Relaxed structures from a DFT study of NH2 adsorbed on bare MgO(100)

They can include metastable forms and reference structures, such as a clean host or a free molecule. Learned potentials proposed many of the starting structures, and made any amorphous part.

A slab (H2Mg48NO48, net moment 1 μB), relaxed in r2SCAN+rVV10 with the first 32 atoms held:
99
Lattice="11.8655 0 0 0 11.8655 0 0 0 21" pbc="T T F"
O 1.464 1.476 5
O 4.431 1.476 5
O 7.397 1.476 5
O 10.364 1.476 5
Mg 2.948 2.96 5.04
Mg 5.915 2.96 5.04
Mg 8.881 2.96 5.04
Mg 11.847 2.96 5.04
O 1.464 4.442 5
O 4.431 4.442 5
O 7.397 4.442 5
O 10.364 4.442 5
Mg 2.948 5.926 5.04
Mg 5.915 5.926 5.04
Mg 8.881 5.926 5.04
Mg 11.847 5.926 5.04
O 1.464 7.408 5
O 4.431 7.408 5
O 7.397 7.408 5
O 10.364 7.408 5
Mg 2.948 8.892 5.04
Mg 5.915 8.892 5.04
Mg 8.881 8.892 5.04
Mg 11.847 8.892 5.04
O 1.464 10.375 5
O 4.431 10.375 5
O 7.397 10.375 5
O 10.364 10.375 5
Mg 2.948 11.859 5.04
Mg 5.915 11.859 5.04
Mg 8.881 11.859 5.04
Mg 11.847 11.859 5.04
Mg 1.454 1.466 7.114
Mg 4.432 1.477 7.119
Mg 7.399 1.476 7.118
Mg 10.368 1.468 7.13
O 2.945 2.956 7.125
O 5.912 2.96 7.12
O 8.878 2.963 7.116
O 11.851 2.959 7.121
Mg 1.465 4.443 7.12
Mg 4.433 4.444 7.119
Mg 7.398 4.443 7.119
Mg 10.361 4.444 7.117
O 2.949 5.924 7.12
O 5.914 5.926 7.12
O 8.88 5.926 7.119
O 11.848 5.924 7.119
Mg 1.464 7.41 7.118
Mg 4.432 7.409 7.118
Mg 7.399 7.41 7.119
Mg 10.364 7.411 7.119
O 2.951 8.889 7.116
O 5.915 8.892 7.119
O 8.879 8.89 7.118
O 11.847 8.889 7.119
Mg 1.456 10.379 7.13
Mg 4.433 10.373 7.116
Mg 7.4 10.375 7.119
Mg 10.37 10.382 7.129
O 2.948 11.863 7.121
O 5.913 11.859 7.119
O 8.878 11.859 7.119
O 11.85 11.861 7.137
O 4.432 1.476 9.244
O 7.393 1.477 9.24
O 10.348 1.497 9.229
Mg 2.963 2.974 9.202
Mg 5.918 2.959 9.199
Mg 8.878 2.96 9.194
Mg 11.835 2.968 9.186
O 1.465 4.443 9.244
O 4.434 4.445 9.243
O 7.397 4.444 9.241
O 10.364 4.447 9.24
Mg 2.947 5.93 9.199
Mg 5.916 5.928 9.199
Mg 8.882 5.928 9.199
Mg 11.847 5.929 9.198
O 1.466 7.404 9.24
O 4.432 7.409 9.241
O 7.398 7.409 9.241
O 10.365 7.406 9.24
Mg 2.949 8.889 9.193
Mg 5.917 8.893 9.198
Mg 8.882 8.893 9.199
Mg 11.848 8.893 9.199
O 1.485 10.359 9.228
O 4.436 10.375 9.24
O 7.395 10.376 9.24
O 10.351 10.362 9.235
Mg 2.957 11.846 9.186
Mg 5.918 11.858 9.197
Mg 8.882 11.86 9.199
O 1.488 1.5 9.258
Mg 11.828 11.839 9.329
N 0.426 0.435 11.386
H 1.294 0.15 11.84
H 0.148 1.304 11.842

A slab (H2Mg48NO48, net moment 1 μB), relaxed in r2SCAN+rVV10 with the first 32 atoms held:
99
Lattice="11.8655 0 0 0 11.8655 0 0 0 21" pbc="T T F"
O 1.464 1.476 5
O 4.431 1.476 5
O 7.397 1.476 5
O 10.364 1.476 5
Mg 2.948 2.96 5.04
Mg 5.915 2.96 5.04
Mg 8.881 2.96 5.04
Mg 11.847 2.96 5.04
O 1.464 4.442 5
O 4.431 4.442 5
O 7.397 4.442 5
O 10.364 4.442 5
Mg 2.948 5.926 5.04
Mg 5.915 5.926 5.04
Mg 8.881 5.926 5.04
Mg 11.847 5.926 5.04
O 1.464 7.408 5
O 4.431 7.408 5
O 7.397 7.408 5
O 10.364 7.408 5
Mg 2.948 8.892 5.04
Mg 5.915 8.892 5.04
Mg 8.881 8.892 5.04
Mg 11.847 8.892 5.04
O 1.464 10.375 5
O 4.431 10.375 5
O 7.397 10.375 5
O 10.364 10.375 5
Mg 2.948 11.859 5.04
Mg 5.915 11.859 5.04
Mg 8.881 11.859 5.04
Mg 11.847 11.859 5.04
Mg 1.463 1.476 7.118
Mg 4.431 1.476 7.119
Mg 7.407 1.486 7.114
Mg 10.36 1.484 7.13
O 2.949 2.959 7.119
O 5.914 2.955 7.121
O 8.878 2.956 7.136
O 11.85 2.959 7.12
Mg 1.462 4.443 7.119
Mg 4.43 4.445 7.117
Mg 7.406 4.438 7.13
Mg 10.358 4.436 7.13
O 2.947 5.926 7.119
O 5.911 5.928 7.116
O 8.88 5.928 7.119
O 11.848 5.927 7.118
Mg 1.463 7.407 7.119
Mg 4.43 7.408 7.118
Mg 7.397 7.407 7.118
Mg 10.364 7.406 7.119
O 2.948 8.892 7.12
O 5.913 8.894 7.12
O 8.88 8.893 7.119
O 11.847 8.891 7.119
Mg 1.464 10.374 7.118
Mg 4.429 10.373 7.118
Mg 7.397 10.375 7.119
Mg 10.366 10.374 7.117
O 2.95 11.857 7.12
O 5.917 11.861 7.125
O 8.876 11.858 7.121
O 11.849 11.855 7.116
O 1.469 1.475 9.24
O 4.43 1.476 9.244
O 10.38 1.456 9.228
Mg 2.944 2.96 9.198
Mg 5.906 2.972 9.186
Mg 11.846 2.958 9.199
O 1.467 4.441 9.24
O 4.426 4.442 9.24
O 7.377 4.459 9.229
O 10.377 4.455 9.235
Mg 2.946 5.925 9.198
Mg 5.913 5.928 9.193
Mg 8.879 5.925 9.199
Mg 11.846 5.924 9.199
O 1.464 7.409 9.241
O 4.43 7.409 9.24
O 7.396 7.413 9.239
O 10.363 7.411 9.24
Mg 2.946 8.89 9.199
Mg 5.915 8.888 9.199
Mg 8.881 8.888 9.198
Mg 11.846 8.89 9.199
O 1.465 10.374 9.241
O 4.428 10.373 9.242
O 7.397 10.374 9.244
O 10.364 10.37 9.24
Mg 5.899 11.843 9.202
Mg 8.893 11.849 9.186
Mg 2.944 11.859 9.199
Mg 11.85 11.858 9.194
O 7.373 1.452 9.258
Mg 8.901 2.978 9.329
N 8.426 2.522 11.384
H 8.678 1.647 11.844
H 7.562 2.829 11.833

A slab (H2Mg48NO48, net moment 1 μB), relaxed in r2SCAN+rVV10 with the first 32 atoms held:
99
Lattice="11.8655 0 0 0 11.8655 0 0 0 21" pbc="T T F"
O 1.464 1.476 5
O 4.431 1.476 5
O 7.397 1.476 5
O 10.364 1.476 5
Mg 2.948 2.96 5.04
Mg 5.915 2.96 5.04
Mg 8.881 2.96 5.04
Mg 11.847 2.96 5.04
O 1.464 4.442 5
O 4.431 4.442 5
O 7.397 4.442 5
O 10.364 4.442 5
Mg 2.948 5.926 5.04
Mg 5.915 5.926 5.04
Mg 8.881 5.926 5.04
Mg 11.847 5.926 5.04
O 1.464 7.408 5
O 4.431 7.408 5
O 7.397 7.408 5
O 10.364 7.408 5
Mg 2.948 8.892 5.04
Mg 5.915 8.892 5.04
Mg 8.881 8.892 5.04
Mg 11.847 8.892 5.04
O 1.464 10.375 5
O 4.431 10.375 5
O 7.397 10.375 5
O 10.364 10.375 5
Mg 2.948 11.859 5.04
Mg 5.915 11.859 5.04
Mg 8.881 11.859 5.04
Mg 11.847 11.859 5.04
Mg 1.459 1.471 7.129
Mg 4.431 1.477 7.118
Mg 7.399 1.476 7.119
Mg 10.371 1.469 7.125
O 2.951 2.962 7.117
O 5.915 2.96 7.12
O 8.88 2.96 7.12
O 11.846 2.961 7.12
Mg 1.465 4.442 7.118
Mg 4.431 4.443 7.118
Mg 7.398 4.442 7.119
Mg 10.364 4.441 7.119
O 2.949 5.926 7.12
O 5.914 5.926 7.12
O 8.88 5.925 7.12
O 11.847 5.926 7.119
Mg 1.465 7.41 7.119
Mg 4.431 7.409 7.119
Mg 7.397 7.408 7.118
Mg 10.363 7.409 7.118
O 2.948 8.892 7.12
O 5.913 8.891 7.12
O 8.878 8.889 7.116
O 11.848 8.89 7.12
Mg 1.457 10.383 7.124
Mg 4.43 10.375 7.119
Mg 7.398 10.374 7.118
Mg 10.37 10.381 7.129
O 2.949 11.857 7.12
O 5.914 11.858 7.119
O 8.879 11.859 7.12
O 11.847 11.858 7.136
O 1.484 1.495 9.234
O 4.435 1.476 9.241
O 7.395 1.476 9.242
O 10.348 1.492 9.24
Mg 2.95 2.961 9.192
Mg 5.914 2.958 9.198
Mg 8.878 2.962 9.198
Mg 11.851 2.961 9.194
O 1.465 4.447 9.242
O 4.432 4.443 9.242
O 7.397 4.443 9.242
O 10.364 4.444 9.242
Mg 2.947 5.925 9.198
Mg 5.914 5.925 9.199
Mg 8.882 5.925 9.198
Mg 11.847 5.925 9.197
O 1.464 7.407 9.242
O 4.432 7.408 9.242
O 7.397 7.408 9.242
O 10.364 7.405 9.241
Mg 2.952 8.888 9.198
Mg 5.914 8.893 9.198
Mg 8.879 8.89 9.192
Mg 11.844 8.891 9.193
O 1.48 10.36 9.243
O 4.433 10.376 9.242
O 7.393 10.375 9.242
O 10.344 10.356 9.234
Mg 2.949 11.862 9.193
Mg 5.914 11.858 9.197
Mg 8.879 11.855 9.194
Mg 11.844 11.862 9.315
N 0.019 11.822 11.477
H 0.625 0.504 12.089
H 11.33 11.213 12.082

A slab (H2Mg48NO48, net moment 1 μB), relaxed in r2SCAN+rVV10 with the first 32 atoms held:
99
Lattice="11.8655 0 0 0 11.8655 0 0 0 21" pbc="T T F"
O 1.46 1.48 5
O 4.43 1.48 5
O 7.4 1.48 5
O 10.36 1.48 5
Mg 2.95 2.96 5.04
Mg 5.92 2.96 5.04
Mg 8.88 2.96 5.04
Mg 11.85 2.96 5.04
O 1.46 4.44 5
O 4.43 4.44 5
O 7.4 4.44 5
O 10.36 4.44 5
Mg 2.95 5.93 5.04
Mg 5.92 5.93 5.04
Mg 8.88 5.93 5.04
Mg 11.85 5.93 5.04
O 1.46 7.41 5
O 4.43 7.41 5
O 7.4 7.41 5
O 10.36 7.41 5
Mg 2.95 8.89 5.04
Mg 5.92 8.89 5.04
Mg 8.88 8.89 5.04
Mg 11.85 8.89 5.04
O 1.46 10.38 5
O 4.43 10.38 5
O 7.4 10.38 5
O 10.36 10.38 5
Mg 2.95 11.86 5.04
Mg 5.92 11.86 5.04
Mg 8.88 11.86 5.04
Mg 11.85 11.86 5.04
Mg 1.464 1.476 7.119
Mg 4.432 1.476 7.117
Mg 7.4 1.478 7.12
Mg 10.365 1.477 7.118
O 2.948 2.962 7.119
O 5.916 2.963 7.121
O 8.88 2.961 7.122
O 11.847 2.96 7.121
Mg 1.462 4.442 7.116
Mg 4.432 4.443 7.118
Mg 7.4 4.441 7.119
Mg 10.364 4.442 7.116
O 2.952 5.928 7.12
O 5.912 5.931 7.124
O 8.878 5.927 7.121
O 11.845 5.924 7.116
Mg 1.468 7.418 7.132
Mg 4.421 7.42 7.115
Mg 7.399 7.41 7.123
Mg 10.365 7.41 7.119
O 2.951 8.89 7.135
O 5.915 8.889 7.12
O 8.879 8.893 7.119
O 11.844 8.893 7.119
Mg 1.471 10.371 7.129
Mg 4.423 10.373 7.129
Mg 7.4 10.38 7.117
Mg 10.366 10.378 7.117
O 2.948 11.863 7.119
O 5.919 11.863 7.116
O 8.881 11.861 7.121
O 11.845 11.862 7.119
O 1.466 1.48 9.24
O 4.432 1.482 9.239
O 7.399 1.478 9.242
O 10.364 1.477 9.242
Mg 2.948 2.957 9.197
Mg 5.914 2.957 9.199
Mg 8.883 2.959 9.2
Mg 11.848 2.958 9.199
O 1.465 4.439 9.24
O 4.431 4.444 9.243
O 7.4 4.442 9.244
O 10.364 4.443 9.241
Mg 2.935 5.918 9.186
Mg 5.93 5.912 9.202
Mg 8.886 5.927 9.2
Mg 11.845 5.926 9.194
O 1.449 7.39 9.229
O 7.398 7.41 9.245
O 10.36 7.41 9.24
Mg 5.923 8.906 9.186
Mg 8.885 8.894 9.198
Mg 11.848 8.893 9.199
O 1.452 10.39 9.234
O 4.452 10.393 9.227
O 7.402 10.377 9.24
O 10.361 10.376 9.24
Mg 2.949 11.859 9.198
Mg 5.915 11.863 9.193
Mg 8.884 11.859 9.199
Mg 11.848 11.859 9.199
O 4.455 7.387 9.258
Mg 2.928 8.913 9.328
N 3.404 8.465 11.386
H 4.267 8.776 11.833
H 3.152 7.593 11.851
